Relaxed surfaces of Pd12ZnBi3 (P4/mmm)

Miller indices refer to the conventional cell with roughly a = 4.1 Å, c = 16.2 Å. A slab's termination, or an adsorbate's site, needn't be the most stable one. Unless it was free, the lattice is the bulk crystal's, which may come from another functional.

A (114) slab with C added as an adsorbate (Bi12CPd48Zn4), relaxed in r2SCAN with the first 32 atoms held:
65
Lattice="5.7486 0 0 0 19.7189 0 0 0 21.7411" pbc="T T F"
Bi 0 1.412 6.018
Bi 2.874 6.507 6.003
Pd 1.448 3.983 6.133
Pd 4.3 3.983 6.133
Pd 0 6.522 6.11
Pd 2.874 11.516 6.138
Bi 0 11.587 6.099
Pd 2.874 1.521 6.163
Pd 1.422 8.993 6.152
Pd 4.327 8.993 6.152
Pd 1.459 18.635 6.163
Pd 4.29 18.635 6.163
Pd 1.458 14.033 6.317
Pd 4.291 14.033 6.317
Pd 0 16.317 6.295
Zn 2.874 16.296 6.341
Pd 1.438 2.336 8.447
Pd 4.311 2.336 8.447
Bi 0 4.832 8.368
Pd 2.874 4.832 8.446
Pd 1.452 7.305 8.432
Pd 4.297 7.305 8.432
Pd 0 9.797 8.424
Bi 2.874 9.9 8.428
Bi 2.874 19.472 8.388
Pd 0 19.609 8.442
Pd 1.422 12.319 8.478
Pd 4.327 12.319 8.478
Zn 0 14.67 8.503
Pd 1.432 17.02 8.479
Pd 4.316 17.02 8.479
Pd 2.874 14.664 8.554
Zn 2.874 13.058 10.641
Pd 0 13.035 10.716
Pd 1.419 0.709 10.809
Pd 4.329 0.709 10.809
Pd 0 3.182 10.791
Pd 1.441 5.67 10.8
Pd 4.308 5.67 10.8
Pd 2.874 8.123 10.791
Bi 0 8.217 10.824
Pd 1.458 10.704 10.786
Pd 4.291 10.704 10.786
Pd 1.466 15.378 10.813
Pd 4.283 15.378 10.813
Bi 0 17.809 10.798
Pd 2.874 17.949 10.801
Bi 2.874 3.169 10.861
Zn 0 11.315 12.871
Pd 1.396 13.664 13.006
Pd 4.353 13.664 13.006
Pd 2.874 1.506 13.132
Pd 1.431 4.028 13.115
Pd 4.318 4.028 13.115
Pd 0 6.463 13.091
Pd 1.401 9.01 13.083
Pd 4.348 9.01 13.083
Pd 2.874 11.295 13.068
Pd 0 16.203 13.124
Pd 1.425 18.794 13.086
Pd 4.323 18.794 13.086
Bi 0 1.568 13.245
Bi 2.874 6.55 13.235
Bi 2.874 16.385 13.166
C 2.874 12.943 13.906

A (114) slab with C added as an adsorbate (Bi12CPd48Zn4), relaxed in r2SCAN with the first 32 atoms held:
65
Lattice="5.7486 0 0 0 19.7189 0 0 0 21.7411" pbc="T T F"
Bi 0 1.412 6.018
Bi 2.874 6.507 6.003
Pd 1.448 3.983 6.133
Pd 4.3 3.983 6.133
Pd 0 6.522 6.11
Pd 2.874 11.516 6.138
Bi 0 11.587 6.099
Pd 2.874 1.521 6.163
Pd 1.422 8.993 6.152
Pd 4.327 8.993 6.152
Pd 1.459 18.635 6.163
Pd 4.29 18.635 6.163
Pd 1.458 14.033 6.317
Pd 4.291 14.033 6.317
Pd 0 16.317 6.295
Zn 2.874 16.296 6.341
Pd 1.438 2.336 8.447
Pd 4.311 2.336 8.447
Bi 0 4.832 8.368
Pd 2.874 4.832 8.446
Pd 1.452 7.305 8.432
Pd 4.297 7.305 8.432
Pd 0 9.797 8.424
Bi 2.874 9.9 8.428
Bi 2.874 19.472 8.388
Pd 0 19.609 8.442
Pd 1.422 12.319 8.478
Pd 4.327 12.319 8.478
Zn 0 14.67 8.503
Pd 1.432 17.02 8.479
Pd 4.316 17.02 8.479
Pd 2.874 14.664 8.554
Pd 0.002 13.035 10.681
Zn 2.873 13.058 10.699
Pd 1.422 0.671 10.813
Pd 4.324 0.673 10.813
Pd 0 3.145 10.791
Pd 1.434 5.642 10.781
Pd 4.312 5.635 10.776
Bi 5.746 8.241 10.833
Pd 1.457 10.68 10.798
Pd 4.288 10.687 10.796
Pd 1.448 15.393 10.76
Pd 4.299 15.391 10.759
Bi 5.748 17.805 10.807
Pd 2.874 17.9 10.817
Bi 2.872 3.135 10.861
Pd 2.879 8.09 10.879
Zn 0.004 11.453 12.854
Pd 1.413 13.677 12.912
Pd 4.329 13.67 12.907
Pd 5.735 6.506 13.045
Pd 2.871 1.442 13.137
Pd 4.34 3.947 13.1
Pd 1.405 3.951 13.102
Pd 2.864 11.411 13.093
Pd 5.746 16.192 13.101
Pd 1.456 18.685 13.098
Pd 4.289 18.687 13.098
Bi 5.746 1.403 13.248
Bi 2.868 6.366 13.213
Bi 2.874 16.109 13.159
Pd 1.436 9.046 13.295
Pd 4.362 9.097 13.3
C 2.882 9.907 14.176
